Computed properties of MgLa4P4O (P-43m)

MgLa4P4O was derived from MgY4P4O (P-43m; itself a randomly generated crystal) by replacing Y by La.

How was it computed?
PBEsol: plane-wave DFT (VASP), gave the structure
HSE03: hybrid DFT (VASP), at the PBEsol geometry
MACE-MPA-0: machine-learned potential, relaxed for itself
r2SCAN+rVV10: meta-GGA DFT (VASP), relaxed for itself

Computing times, on virtual CPUs of a shared server
Method | k-points | One run
PBEsol (VASP) | 6×6×6 | 4.4 min on 2 CPUs
r2SCAN+rVV10 (VASP) | 6×6×6 | 4.1 min on 12 CPUs
HSE03 (VASP) | 3×3×3 | 8.9 min on 2 CPUs
MACE-MPA-0 | n/a | under 1 s on 1 CPU
One run is the wall time to compute the 10-atom cell from scratch, at fixed geometry with those k-points, plus any analysis of its bands, orbitals and charges, which differs between methods.

The formation energy's elemental references include orthorhombic P.

Where are the atoms?
The crystal is cubic (P-43m). Its primitive cell in extended XYZ format, in Å:
10
Lattice="6.1986 0 0 0 6.1986 0 0 0 6.1986" pbc="T T T"
O 0 0 0
Mg 3.099 3.099 3.099
P 1.677 4.521 4.521
P 4.521 1.677 4.521
P 4.521 4.521 1.677
P 1.677 1.677 1.677
La 1.349 1.349 4.849
La 1.349 4.849 1.349
La 4.849 4.849 4.849
La 4.849 1.349 1.349

What does the calculation predict?
Property | Method and value
Band gap (eV) | PBEsol gives 0.15, HSE03 gives 0.48, r2SCAN+rVV10 gives 0.49
Formation energy (eV/atom) | PBEsol gives −1.550, MACE-MPA-0 gives −1.569
Volume per atom (Å³) | PBEsol gives 23.82, MACE-MPA-0 gives 24.78, r2SCAN+rVV10 gives 24.48
Bulk modulus (GPa) | MACE-MPA-0 gives 68

The PBEsol gap is so narrow that the bands may be crossed or inverted.

What is known of its stability?
At 0 K, MACE-MPA-0 finds no imaginary vibration in a supercell of 80 atoms.